Relaxed point defects in Cu2MgP2S6 (R3)

Each is one defect in a periodic cell, named by the atoms that it adds and removes. Nearby atoms may have rearranged, and its site needn't be the most stable one. Unless it was free, the lattice is the bulk crystal's, which may come from another functional.

P in place of one Mg atom (Cu10Mg4P11S30, charge -3), loosely relaxed in r2SCAN+rVV10:
55
Lattice="-6.1042 -3.5243 6.6085 -9.1563 5.2864 0 -6.1042 -7.0485 -6.6085" pbc="T T T"
P -9.174 -5.27 -6.497
Mg -12.246 -3.495 -5.357
P -9.155 -5.268 -4.293
P -12.178 0.037 -4.296
Cu -9.215 -1.684 -4.124
Cu -15.305 -1.768 -4.008
S -10.031 -7.031 -3.738
S -13.332 -5.195 -3.739
S -7.213 -5.133 -3.713
S -10.243 -3.637 -3.733
S -13.116 -1.714 -3.74
S -16.407 -3.671 -3.64
S -14.073 -3.494 -0.874
S -11.08 -1.995 -0.784
S -14.415 0.131 -0.773
S -11.243 -5.433 -0.713
S -8.085 -3.356 -0.551
S -11.095 -8.693 -0.492
S -14.164 -7.205 -0.491
S -17.118 -1.953 -0.502
S -5.058 -1.822 -0.485
S -2.251 0.013 -0.486
S -5.007 1.959 -0.461
S -17.454 -5.295 -0.447
S -8.383 0.011 -0.352
P -12.158 -3.658 -0.275
S -11.233 1.723 -0.331
Cu -15.24 -5.262 -0.238
Cu -9.066 -5.337 -0.248
Cu -6.173 0.062 -0.247
S -8.216 3.433 -0.237
P -6.108 -3.547 -0.014
P -18.26 -3.482 0.076
P -9.29 1.748 0.214
Cu -12.411 -0.405 0.326
Mg -12.166 -7.017 1.126
Mg -9.285 -1.792 1.147
Mg -3.121 -1.801 1.207
P -12.303 -3.445 1.906
P -13.569 -1.749 1.931
P -6.168 -3.547 2.247
Cu -9.161 -5.219 2.441
P -9.217 1.728 2.413
Cu -6.109 -0.02 2.504
S -13.123 -5.199 2.636
S -10.385 -3.389 2.692
S -10.254 -7.133 2.808
S -7.255 -1.884 2.786
Cu -12.286 -0.015 2.787
S -6.997 -5.257 2.853
S -16.404 -3.341 2.94
S -13.398 1.956 2.9
S -10.059 -0.002 3.036
S -13.303 -1.661 4.009
Cu -6.186 -3.453 6.532

P in place of one Mg atom (Cu10Mg4P11S30, charge +2, atomic moments summing to 0.8 μB), relaxed in r2SCAN+rVV10:
55
Lattice="-6.1042 -3.5243 6.6085 -9.1563 5.2864 0 -6.1042 -7.0485 -6.6085" pbc="T T T"
P -9.166 -5.288 -6.531
Mg -12.214 -3.557 -5.387
P -9.147 -5.28 -4.297
P -12.218 0.024 -4.31
Cu -9.146 -1.754 -4.055
Cu -15.216 -1.749 -4.04
S -10.009 -7.033 -3.693
S -13.313 -5.186 -3.685
S -7.198 -5.154 -3.711
S -10.237 -3.652 -3.704
S -4.148 -3.661 -3.69
S -16.325 -3.647 -3.695
S -13.022 -1.737 -3.69
S -11.09 -8.642 -0.517
S -14.17 -7.183 -0.505
S -17.458 -5.279 -0.506
S -11.387 -5.269 -0.506
S -8.068 -3.377 -0.489
S -11.095 -1.896 -0.497
S -4.991 -1.949 -0.495
S -8.295 0.005 -0.497
S -2.185 0.013 -0.495
S -11.113 1.905 -0.492
S -5.021 1.884 -0.487
S -8.055 3.387 -0.488
S -14.219 -3.343 -0.435
S -17.165 -1.858 -0.422
S -14.401 -0.063 -0.411
Cu -15.266 -5.279 -0.18
Cu -9.18 -5.278 -0.156
Cu -12.206 -0.007 -0.154
Cu -6.094 -0.043 -0.164
P -18.313 -3.54 0.083
P -12.195 -3.498 0.09
P -6.129 -3.523 0.103
P -9.151 1.762 0.089
Mg -12.234 -7.065 1.201
P -15.269 -1.754 1.198
Mg -9.143 -1.726 1.225
Mg -3.022 -1.74 1.224
P -12.222 -3.539 2.305
P -6.083 -3.523 2.318
P -9.154 1.768 2.323
Cu -9.169 -5.27 2.581
Cu -12.209 0.006 2.578
Cu -6.1 -0.038 2.591
S -16.299 -3.353 2.807
S -13.363 -1.864 2.829
S -16.127 -0.068 2.823
S -13.07 -5.28 2.908
S -10.291 -3.366 2.925
S -7.206 -1.949 2.939
S -10.025 0.009 2.912
S -13.313 1.89 2.927
Cu -6.093 -3.51 6.438

P in place of one Mg atom (Cu10Mg4P11S30, charge -2, atomic moments summing to 0.6 μB), relaxed in r2SCAN+rVV10:
55
Lattice="-6.1042 -3.5243 6.6085 -9.1563 5.2864 0 -6.1042 -7.0485 -6.6085" pbc="T T T"
P -9.174 -5.271 -6.495
Mg -12.251 -3.486 -5.332
P -9.16 -5.265 -4.282
P -12.181 0.037 -4.3
Cu -9.223 -1.7 -4.136
Cu -15.302 -1.781 -3.981
S -10.032 -7.031 -3.738
S -13.34 -5.181 -3.704
S -7.211 -5.142 -3.721
S -10.241 -3.634 -3.714
S -13.109 -1.711 -3.719
S -16.414 -3.679 -3.644
S -14.113 -3.461 -0.769
S -11.268 -5.437 -0.744
S -11.11 -1.965 -0.695
S -14.458 0.108 -0.734
S -8.097 -3.362 -0.574
S -11.104 -8.693 -0.499
S -14.172 -7.201 -0.494
S -17.476 -5.312 -0.454
S -17.136 -1.959 -0.506
S -5.058 -1.83 -0.525
S -2.254 0.014 -0.497
S -8.373 0.031 -0.399
S -5.023 1.939 -0.404
Cu -9.093 -5.343 -0.286
P -12.173 -3.679 -0.264
S -11.236 1.736 -0.337
Cu -15.26 -5.277 -0.248
Cu -6.172 0.039 -0.17
S -8.225 3.441 -0.242
P -6.124 -3.523 -0.023
P -18.274 -3.494 0.07
Cu -12.43 -0.326 0.192
P -9.284 1.753 0.205
Mg -12.166 -7.042 1.131
Mg -9.241 -1.799 1.135
Mg -3.119 -1.763 1.18
P -12.253 -3.546 1.906
P -13.533 -1.77 1.965
P -6.17 -3.539 2.227
Cu -9.14 -5.242 2.428
P -9.209 1.741 2.406
Cu -6.118 -0.009 2.537
S -13.123 -5.232 2.679
S -10.364 -3.401 2.702
S -10.251 -7.137 2.822
S -6.97 -5.274 2.808
S -7.257 -1.891 2.798
Cu -12.259 0.064 2.787
S -16.395 -3.349 2.926
S -13.393 1.987 2.865
S -10.041 -0.02 2.982
S -13.197 -1.619 3.969
Cu -6.197 -3.446 6.548

P in place of one Cu atom (Cu9Mg5P11S30, charge -2), loosely relaxed in r2SCAN+rVV10:
55
Lattice="-6.1042 -3.5243 6.6085 -9.1563 5.2864 0 -6.1042 -7.0485 -6.6085" pbc="T T T"
Mg -12.155 -3.606 -5.413
P -9.129 -5.256 -4.567
P -12.32 0.01 -4.285
Cu -15.304 -1.78 -4.105
S -7.213 -5.143 -3.856
S -10.132 -3.578 -3.92
S -4.286 -3.642 -3.786
S -9.988 -6.962 -3.745
S -13.266 -5.19 -3.682
S -13.129 -1.771 -3.727
S -16.327 -3.701 -3.631
S -10.453 0.171 -3.525
S -13.78 -3.126 -0.745
S -17.868 -5.379 -0.571
S -11.306 -8.632 -0.482
S -14.404 -6.482 -0.494
S -11.209 -5.241 -0.475
S -17.255 -2.028 -0.474
S -5.006 1.807 -0.507
S -8.013 -3.442 -0.415
S -4.966 -1.996 -0.402
S -10.838 -1.848 -0.416
S -2.271 -0.352 -0.422
S -14.376 -0.09 -0.388
S -8.258 -0.03 -0.412
S -8.074 3.338 -0.409
S -11.122 1.81 -0.349
Cu -9.047 -5.367 -0.101
P -15.219 -4.603 -0.147
Cu -12.169 -0.107 -0.099
Cu -6.054 -0.083 -0.141
P -18.495 -3.598 0.074
P -11.958 -3.454 0.103
P -6.07 -3.6 0.155
P -9.156 1.708 0.171
Mg -12.452 -6.909 1.07
Mg -15.314 -1.999 1.232
Mg -9.04 -1.772 1.336
Mg -3.067 -1.825 1.371
Cu -15.262 -5.006 2.109
P -12.163 -3.518 2.327
P -6.097 -3.6 2.378
P -9.119 1.736 2.397
Cu -9.169 -5.322 2.625
Cu -12.147 -0.018 2.613
Cu -6.065 -0.043 2.556
S -13.29 -1.898 2.847
S -13.102 -5.209 2.91
S -16.13 -0.08 2.915
S -10.232 -3.4 2.976
S -7.145 -1.951 3
S -9.972 -0.024 2.984
S -13.323 1.823 3.004
Cu -6.198 -3.574 6.406
P -9.008 -1.888 6.397

P in place of one Cu atom (Cu9Mg5P11S30, charge -4), loosely relaxed in r2SCAN+rVV10:
55
Lattice="-6.1042 -3.5243 6.6085 -9.1563 5.2864 0 -6.1042 -7.0485 -6.6085" pbc="T T T"
Mg -12.156 -3.572 -5.428
P -9.136 -5.283 -4.6
P -12.316 0.022 -4.335
Cu -15.322 -1.816 -4.133
S -7.226 -5.18 -3.885
S -10.152 -3.635 -3.928
S -10.02 -6.989 -3.788
S -4.277 -3.653 -3.75
S -13.144 -1.769 -3.79
S -13.304 -5.199 -3.668
S -16.343 -3.729 -3.605
S -7.032 -1.813 -3.14
S -10.839 -1.791 -1.23
S -17.793 -5.336 -0.58
S -13.655 -3.088 -0.604
S -11.293 -8.568 -0.454
S -8.026 -3.467 -0.451
S -17.215 -2.019 -0.503
S -5.033 1.822 -0.493
S -14.305 -6.48 -0.435
S -11.177 -5.116 -0.387
S -4.949 -1.981 -0.38
S -2.254 -0.343 -0.406
Cu -12.104 -0.158 -0.408
S -14.347 -0.057 -0.423
S -8.077 3.349 -0.401
S -8.264 -0.045 -0.335
S -11.111 1.819 -0.347
Cu -6.061 -0.078 -0.15
Cu -9.04 -5.392 -0.101
P -18.471 -3.568 0.036
P -6.085 -3.582 0.132
P -14.89 -4.572 0.159
P -11.609 -3.127 0.194
P -9.148 1.703 0.173
Mg -12.449 -6.667 1.245
Mg -15.197 -1.931 1.196
Mg -9.419 -1.936 1.185
Mg -3.069 -1.853 1.373
P -6.158 -3.583 2.344
Cu -15.097 -5.101 2.374
P -12.304 -3.746 2.404
P -9.152 1.703 2.39
Cu -6.109 -0.058 2.542
Cu -9.233 -5.281 2.639
Cu -12.245 -0.125 2.567
S -16.534 -3.311 2.949
S -7.249 -1.947 2.887
S -16.183 -0.065 2.855
S -10.055 -0.068 2.911
S -13.369 -1.987 2.959
S -13.371 1.789 2.969
S -10.343 -3.451 3.152
Cu -6.175 -3.527 6.407
P -9.027 -1.882 6.365

P in place of one Cu atom (Cu9Mg5P11S30, charge +1, atomic moments summing to 0.6 μB), loosely relaxed in r2SCAN+rVV10:
55
Lattice="-6.1042 -3.5243 6.6085 -9.1563 5.2864 0 -6.1042 -7.0485 -6.6085" pbc="T T T"
P -9.154 -5.297 -6.542
Mg -12.253 -3.62 -5.328
P -15.274 -1.531 -4.41
P -9.177 -5.287 -4.3
P -12.251 0.132 -4.307
Cu -9.179 -1.733 -4.079
S -9.94 -7.059 -3.684
S -13.321 -5.236 -3.669
S -10.213 -3.663 -3.653
S -10.338 0.111 -3.651
S -7.162 -5.007 -3.635
S -16.404 -3.91 -3.57
S -13.302 -1.575 -3.556
S -11.091 -8.624 -0.575
S -11.333 -5.249 -0.553
S -14.173 -7.19 -0.494
S -14.171 -3.379 -0.507
S -8.035 -3.4 -0.501
S -17.189 -1.915 -0.478
S -11.103 -1.896 -0.528
S -4.984 -1.911 -0.474
S -14.389 -0.002 -0.494
S -8.292 -0.004 -0.526
S -2.223 -0.004 -0.521
S -11.102 1.895 -0.49
S -17.476 -5.312 -0.356
S -5.016 1.895 -0.443
S -8.067 3.373 -0.412
Cu -15.266 -5.287 -0.171
Cu -9.142 -5.3 -0.177
Cu -12.199 -0.007 -0.152
Cu -6.106 -0.027 -0.158
P -12.207 -3.507 0.049
P -18.326 -3.514 0.074
P -6.083 -3.536 0.091
P -9.161 1.723 0.114
Mg -12.176 -6.944 1.109
Mg -15.238 -1.767 1.215
Mg -9.12 -1.807 1.164
Mg -3.029 -1.831 1.221
P -6.072 -3.55 2.321
P -12.207 -3.511 2.284
P -9.175 1.634 2.349
Cu -9.107 -5.226 2.548
Cu -12.175 -0.039 2.58
Cu -6.034 -0.036 2.573
S -13.089 -5.265 2.84
S -10.277 -7.07 2.872
S -10.27 -3.388 2.891
S -13.31 -1.916 2.897
S -7.156 -1.927 2.895
S -9.984 -0.156 2.88
S -16.095 -0.017 2.908
S -13.28 1.853 2.906
Cu -6.109 -3.483 6.564

P in place of one Cu atom (Cu9Mg5P11S30, charge -1, atomic moments summing to 0.6 μB), loosely relaxed in r2SCAN+rVV10:
55
Lattice="-6.1042 -3.5243 6.6085 -9.1563 5.2864 0 -6.1042 -7.0485 -6.6085" pbc="T T T"
Mg -12.164 -3.617 -5.459
P -9.131 -5.313 -4.548
Cu -9.15 -1.64 -4.279
P -12.294 -0.01 -4.317
Cu -15.278 -1.781 -4.103
S -7.204 -5.147 -3.874
S -10.169 -3.648 -3.903
S -4.244 -3.666 -3.781
S -9.978 -7 -3.711
S -13.261 -5.178 -3.707
S -13.095 -1.787 -3.744
S -16.306 -3.699 -3.626
S -10.39 0.173 -3.625
S -14.33 -6.455 -0.567
S -17.783 -5.353 -0.611
S -13.888 -3.07 -0.637
S -11.28 -8.649 -0.505
S -11.237 -5.224 -0.507
S -17.236 -2.012 -0.495
S -5.018 1.785 -0.521
S -8.075 3.328 -0.451
S -8.036 -3.421 -0.423
S -4.98 -1.967 -0.401
S -10.905 -1.852 -0.446
S -2.261 -0.363 -0.424
S -14.395 -0.038 -0.393
S -8.29 -0.04 -0.439
S -11.127 1.815 -0.376
Cu -9.063 -5.357 -0.127
Cu -12.191 -0.09 -0.094
Cu -6.1 -0.079 -0.133
P -18.467 -3.588 0.047
P -15.157 -4.761 0.059
P -12.012 -3.455 0.091
P -9.161 1.709 0.144
P -6.095 -3.555 0.157
Mg -12.369 -6.932 1.08
Mg -15.327 -1.781 1.272
Mg -9.068 -1.762 1.313
Mg -3.062 -1.842 1.372
P -12.171 -3.503 2.325
P -6.109 -3.558 2.386
P -9.114 1.737 2.373
Cu -9.175 -5.323 2.605
Cu -12.162 -0.014 2.624
Cu -6.054 -0.03 2.558
S -13.064 -5.232 2.904
S -10.238 -3.403 2.95
S -13.293 -1.9 2.888
S -7.162 -1.916 2.997
S -16.148 -0.026 2.953
S -9.981 -0.016 2.968
S -13.332 1.833 3.007
Cu -6.184 -3.585 6.395
P -9.043 -1.943 6.42

P in place of one Cu atom (Cu9Mg5P11S30, charge -3, atomic moments summing to 0.5 μB), loosely relaxed in r2SCAN+rVV10:
55
Lattice="-6.1042 -3.5243 6.6085 -9.1563 5.2864 0 -6.1042 -7.0485 -6.6085" pbc="T T T"
Mg -12.139 -3.564 -5.48
P -9.16 -5.323 -4.502
P -12.319 0.016 -4.269
Cu -15.328 -1.819 -4.102
S -10.013 -7.065 -3.777
S -7.247 -5.198 -3.799
S -10.287 -3.756 -3.792
S -13.143 -1.788 -3.775
S -13.286 -5.228 -3.735
S -4.254 -3.637 -3.693
Cu -9.21 -1.767 -3.697
S -16.339 -3.745 -3.636
S -10.448 0.162 -3.542
S -7.046 -1.782 -3.186
S -13.806 -3.157 -0.958
S -10.771 -1.775 -0.855
S -11.216 -5.223 -0.632
S -17.597 -5.243 -0.495
S -7.981 -3.438 -0.485
S -17.265 -1.966 -0.477
S -4.994 1.838 -0.539
S -11.276 -8.601 -0.399
S -4.927 -1.98 -0.401
S -2.253 -0.249 -0.441
S -14.35 -0.075 -0.437
S -8.227 0.007 -0.435
S -11.088 1.858 -0.407
S -8.056 3.375 -0.448
Cu -9.087 -5.311 -0.158
Cu -12.121 -0.1 -0.248
Cu -6.026 -0.067 -0.205
P -11.89 -3.332 -0.146
S -14.39 -6.295 -0.019
P -18.448 -3.556 0.103
P -6.053 -3.589 0.116
P -9.126 1.734 0.128
P -14.535 -4.356 0.694
Mg -15.37 -1.864 1.208
Mg -9.215 -1.873 1.197
Mg -12.348 -6.776 1.307
Mg -3.042 -1.847 1.322
P -12.521 -3.826 2
P -6.122 -3.6 2.337
P -9.136 1.698 2.349
Cu -12.207 -0.124 2.5
Cu -6.089 -0.08 2.5
Cu -9.227 -5.264 2.575
S -10.42 -3.44 2.728
S -13.363 -1.999 2.665
S -7.206 -1.962 2.899
S -16.189 -0.052 2.882
S -10.018 -0.067 2.886
S -13.333 1.767 2.957
Cu -6.172 -3.544 6.416
P -9.027 -1.817 6.455

P in place of one S atom (Cu10Mg5P11S29, charge +3), relaxed in r2SCAN+rVV10:
55
Lattice="-6.1042 -3.5243 6.6085 -9.1563 5.2864 0 -6.1042 -7.0485 -6.6085" pbc="T T T"
P -9.114 -5.338 -6.497
Mg -12.159 -3.705 -5.388
P -9.083 -5.307 -4.253
Cu -9.11 -1.741 -4.086
P -12.119 0.123 -4.133
Cu -15.228 -1.756 -3.773
S -13.266 -5.205 -3.681
S -16.297 -3.691 -3.656
S -10.18 -3.647 -3.714
S -9.929 -7.044 -3.624
S -7.144 -5.097 -3.64
S -4.107 -3.594 -3.592
S -12.97 -1.756 -3.329
P -11.767 -1.79 -1.456
S -11.413 -5.324 -0.727
S -14.431 -3.525 -0.58
S -14.129 -7.244 -0.501
S -8.095 -3.348 -0.478
S -5.01 -1.898 -0.477
S -14.498 0.023 -0.546
S -8.332 -0.023 -0.537
S -2.164 -0.043 -0.454
S -4.955 1.843 -0.506
S -11.09 1.948 -0.467
S -17.575 -5.312 -0.383
S -17.328 -1.905 -0.372
Cu -12.29 0.083 -0.371
S -8.019 3.361 -0.443
S -11.166 -8.731 -0.316
P -12.415 -3.621 -0.296
Cu -15.401 -5.477 -0.138
Cu -9.257 -5.238 -0.148
Cu -6.13 -0.01 -0.132
Cu -9.157 5.203 0.028
P -6.144 -3.481 0.103
P -9.131 1.746 0.104
P -18.378 -3.552 0.227
Mg -12.188 -7.01 1.212
Mg -15.305 -1.747 1.176
Mg -3.036 -1.744 1.264
Mg -8.852 -1.64 1.32
P -12.176 -3.432 1.996
P -6.051 -3.542 2.346
P -9.11 1.745 2.34
Cu -12.118 0.054 2.382
Cu -9.086 -5.248 2.523
S -10.231 -3.363 2.568
S -13.236 -1.825 2.626
Cu -6.005 -0.027 2.598
S -13.014 -5.154 2.708
S -16.065 -0.009 2.925
S -9.976 -0.004 2.909
S -13.254 1.873 2.908
S -16.279 -3.352 2.995
S -7.081 -1.924 3.038

P in place of one S atom (Cu10Mg5P11S29, charge -3), loosely relaxed in r2SCAN+rVV10:
55
Lattice="-6.1042 -3.5243 6.6085 -9.1563 5.2864 0 -6.1042 -7.0485 -6.6085" pbc="T T T"
Mg -12.018 -3.684 -5.569
P -8.83 -5.345 -4.321
P -12.164 -0.041 -4.293
Cu -9.144 -1.824 -3.994
Cu -15.171 -1.686 -3.864
S -13.233 -5.166 -3.802
S -10.142 -3.768 -3.75
S -12.962 -1.838 -3.796
S -4.075 -3.698 -3.693
S -16.283 -3.611 -3.723
S -9.901 -7.058 -3.65
S -7.02 -5.12 -3.188
S -17.476 -5.252 -0.553
P -11.031 -1.907 -0.582
S -2.337 0.03 -0.562
S -14.198 -3.426 -0.456
S -17.248 -1.887 -0.466
S -5.06 -1.857 -0.458
S -8.358 0.048 -0.486
S -11.155 1.943 -0.452
S -8.135 3.465 -0.459
S -11.176 -8.672 -0.397
S -14.272 -7.259 -0.391
S -11.428 -5.375 -0.365
S -8.117 -3.355 -0.429
S -14.331 0.04 -0.409
Cu -6.141 0.09 -0.364
Cu -9.221 -5.279 -0.191
Cu -12.131 -0.051 -0.166
Cu -15.289 -5.33 -0.14
P -12.183 -3.501 0.046
P -18.34 -3.525 0.095
P -6.133 -3.515 0.093
P -3.398 1.735 0.123
P -9.189 1.814 0.069
Mg -15.238 -1.771 1.173
Mg -9.235 -1.749 1.244
Mg -3.052 -1.638 1.207
Mg -12.37 -7.182 1.387
P -12.229 -3.544 2.282
P -6.092 -3.502 2.309
P -9.11 1.802 2.288
Cu -9.141 -5.294 2.53
Cu -12.176 -0.031 2.515
Cu -5.967 0.007 2.547
S -16.312 -3.411 2.854
S -10.278 -3.427 2.905
S -13.319 -1.912 2.867
S -7.159 -1.864 2.886
S -16.111 0.019 2.881
S -9.986 0.072 2.927
S -13.292 1.878 2.868
S -13.066 -5.276 2.98
S -11.311 -1.531 5.57
Cu -6.274 -3.482 6.488

P in place of one S atom (Cu10Mg5P11S29, charge +2, atomic moments summing to 0.7 μB), relaxed in r2SCAN+rVV10:
55
Lattice="-6.1042 -3.5243 6.6085 -9.1563 5.2864 0 -6.1042 -7.0485 -6.6085" pbc="T T T"
P -9.134 -5.345 -6.51
Mg -12.15 -3.681 -5.366
P -9.085 -5.315 -4.272
Cu -9.105 -1.738 -4.087
P -12.12 0.107 -4.129
S -13.269 -5.194 -3.677
S -7.144 -5.122 -3.661
S -16.306 -3.676 -3.673
S -10.162 -3.658 -3.719
Cu -15.185 -1.763 -3.74
S -9.944 -7.046 -3.639
S -4.111 -3.602 -3.605
S -12.934 -1.753 -3.33
P -11.664 -1.797 -1.42
S -11.427 -5.328 -0.706
S -14.419 -3.496 -0.576
S -14.152 -7.248 -0.5
S -8.102 -3.349 -0.476
S -5.015 -1.903 -0.481
S -2.186 -0.052 -0.47
S -14.503 0.021 -0.542
S -8.332 -0.01 -0.529
S -4.983 1.849 -0.491
S -17.553 -5.326 -0.367
S -17.338 -1.915 -0.371
S -11.102 1.937 -0.449
S -8.027 3.369 -0.426
S -11.167 -8.744 -0.308
P -12.403 -3.594 -0.294
Cu -12.282 0.053 -0.345
Cu -15.367 -5.443 -0.153
Cu -9.263 -5.245 -0.174
Cu -6.136 -0.024 -0.156
Cu -9.178 5.201 0.034
P -6.144 -3.488 0.098
P -9.142 1.754 0.111
P -18.375 -3.57 0.23
Mg -12.202 -7.011 1.203
Mg -15.299 -1.739 1.165
Mg -3.055 -1.745 1.255
Mg -8.854 -1.641 1.312
P -12.174 -3.422 1.995
P -6.057 -3.54 2.34
P -9.114 1.754 2.346
Cu -12.12 0.055 2.407
Cu -9.097 -5.258 2.515
S -10.226 -3.36 2.57
S -13.236 -1.822 2.64
Cu -6.019 -0.015 2.589
S -13.01 -5.148 2.703
S -16.077 -0.005 2.921
S -9.976 -0.002 2.905
S -13.263 1.878 2.904
S -16.272 -3.348 2.978
S -7.084 -1.918 3.028

S in place of one Mg atom (Cu10Mg4P10S31, charge +2), relaxed in r2SCAN+rVV10:
55
Lattice="-6.1042 -3.5243 6.6085 -9.1563 5.2864 0 -6.1042 -7.0485 -6.6085" pbc="T T T"
P -9.158 -5.295 -6.528
Mg -12.2 -3.559 -5.402
P -9.147 -5.292 -4.293
P -12.214 0.022 -4.311
Cu -9.153 -1.775 -4.055
Cu -15.216 -1.75 -4.045
S -10.007 -7.045 -3.691
S -13.306 -5.177 -3.696
S -7.2 -5.158 -3.704
S -10.241 -3.668 -3.702
S -4.14 -3.663 -3.684
S -16.321 -3.648 -3.699
S -13.023 -1.742 -3.705
S -11.095 -8.635 -0.512
S -14.16 -7.19 -0.494
S -17.456 -5.27 -0.517
S -11.399 -5.267 -0.499
S -14.224 -3.368 -0.464
S -8.069 -3.381 -0.488
S -11.106 -1.892 -0.498
S -4.995 -1.942 -0.489
S -17.198 -1.845 -0.461
S -14.384 -0.038 -0.46
S -8.297 0.004 -0.502
S -2.176 0.006 -0.491
S -11.108 1.914 -0.495
S -5.009 1.881 -0.495
S -8.044 3.383 -0.495
Cu -15.259 -5.295 -0.17
Cu -12.205 0.012 -0.159
Cu -6.098 -0.036 -0.152
Cu -9.199 -5.277 -0.137
P -18.313 -3.538 0.078
P -12.204 -3.493 0.092
P -6.129 -3.523 0.102
P -9.147 1.763 0.084
Mg -12.235 -7.062 1.22
S -15.275 -1.759 1.189
Mg -9.146 -1.724 1.219
Mg -3.024 -1.75 1.227
P -12.23 -3.533 2.312
P -6.087 -3.524 2.323
P -9.146 1.769 2.319
Cu -9.18 -5.256 2.581
Cu -12.199 0.003 2.57
Cu -6.098 -0.032 2.589
S -16.303 -3.388 2.836
S -13.072 -5.275 2.918
S -10.296 -3.358 2.923
S -13.342 -1.853 2.867
S -7.205 -1.942 2.936
S -16.151 -0.044 2.868
S -10.016 0.013 2.911
S -13.315 1.885 2.929
Cu -6.081 -3.513 6.432

S in place of one Mg atom (Cu10Mg4P10S31, charge -2), loosely relaxed in r2SCAN+rVV10:
55
Lattice="-6.1042 -3.5243 6.6085 -9.1563 5.2864 0 -6.1042 -7.0485 -6.6085" pbc="T T T"
P -9.177 -5.261 -6.531
Mg -12.227 -3.466 -5.446
P -9.184 -5.246 -4.302
P -12.178 0.042 -4.272
Cu -15.309 -1.727 -4.072
Cu -9.104 -1.674 -3.968
S -13.286 -5.141 -3.778
S -13.125 -1.732 -3.81
S -10.04 -7.004 -3.726
S -7.242 -5.124 -3.703
S -16.344 -3.654 -3.699
S -10.246 -3.597 -3.749
S -4.146 -3.628 -3.713
S -10.404 0.104 -3.359
S -13.899 -3.205 -0.9
S -8.164 -7.19 -0.687
S -17.727 -5.277 -0.639
S -8.003 -3.365 -0.5
S -10.958 -1.83 -0.472
S -14.383 -0.005 -0.497
S -8.301 0.048 -0.498
S -2.23 0.023 -0.49
S -5.027 1.916 -0.502
S -8.09 3.42 -0.491
S -11.223 -8.6 -0.377
S -14.241 -7.118 -0.445
S -11.287 -5.227 -0.411
S -4.979 -1.879 -0.439
S -11.141 1.94 -0.447
Cu -9.084 -5.271 -0.152
Cu -12.199 0 -0.169
Cu -6.108 0.004 -0.197
P -18.356 -3.441 0.042
Cu -15.679 -5.527 0.125
P -6.044 -3.565 0.08
P -12.111 -3.423 0.061
P -9.182 1.794 0.074
S -15.005 -3.547 0.853
Mg -9.077 -1.768 1.221
Mg -3.075 -1.75 1.249
Mg -12.237 -6.937 1.281
P -6.114 -3.578 2.316
P -12.241 -3.417 2.349
P -9.143 1.784 2.297
Cu -6.107 0.002 2.511
Cu -9.106 -5.266 2.561
Cu -12.175 0.034 2.582
S -10.229 -3.374 2.825
S -7.168 -1.898 2.89
S -16.085 -0.02 2.884
S -9.988 0.03 2.875
S -13.318 1.909 2.909
S -12.967 -5.214 3.04
S -13.223 -1.835 3.056
Cu -6.148 -3.498 6.446

S in place of one Mg atom (Cu10Mg4P10S31, charge -4), loosely relaxed in r2SCAN+rVV10:
55
Lattice="-6.1042 -3.5243 6.6085 -9.1563 5.2864 0 -6.1042 -7.0485 -6.6085" pbc="T T T"
P -9.114 -5.26 -6.424
Mg -12.256 -3.505 -5.32
P -12.183 0.06 -4.275
P -9.146 -5.257 -4.232
Cu -9.279 -1.706 -4.084
Cu -15.322 -1.747 -3.968
S -13.353 -5.223 -3.757
S -10.047 -7.023 -3.703
S -10.268 -3.655 -3.666
S -13.126 -1.702 -3.731
S -7.212 -5.104 -3.644
S -16.412 -3.655 -3.628
S -14.058 -3.572 -0.922
S -14.437 0.209 -0.912
S -11.026 -2.049 -0.811
Cu -6.2 0.087 -0.691
S -11.25 -5.387 -0.606
S -8.085 -3.337 -0.555
S -14.113 -7.211 -0.456
S -17.12 -1.955 -0.479
S -5.053 -1.782 -0.456
S -11.094 -8.708 -0.434
S -17.443 -5.311 -0.39
S -2.203 0.001 -0.395
S -8.162 3.336 -0.356
Cu -9.064 -5.325 -0.254
S -8.445 -0.029 -0.258
S -11.255 1.802 -0.336
S -4.94 1.957 -0.325
Cu -15.222 -5.29 -0.201
P -12.2 -3.611 -0.089
P -6.105 -3.512 -0.052
Cu -12.268 -0.245 -0.124
P -18.256 -3.486 0.102
P -9.305 1.717 0.221
Mg -12.157 -6.928 1.166
Mg -9.332 -1.825 1.158
Mg -3.148 -1.796 1.276
S -13.492 -1.5 1.4
P -6.179 -3.567 2.232
P -12.483 -3.158 2.242
Cu -9.199 -5.194 2.387
Cu -6.106 -0.026 2.417
P -9.247 1.725 2.419
S -13.203 -5.138 2.618
S -10.382 -3.365 2.679
S -10.255 -7.114 2.83
S -7.042 -5.261 2.835
S -7.245 -1.89 2.769
Cu -12.404 -0.174 2.868
S -13.414 1.873 2.937
S -16.411 -3.329 2.973
S -10.131 0.01 3.029
S -12.977 -2.262 4.079
Cu -6.115 -3.534 6.537
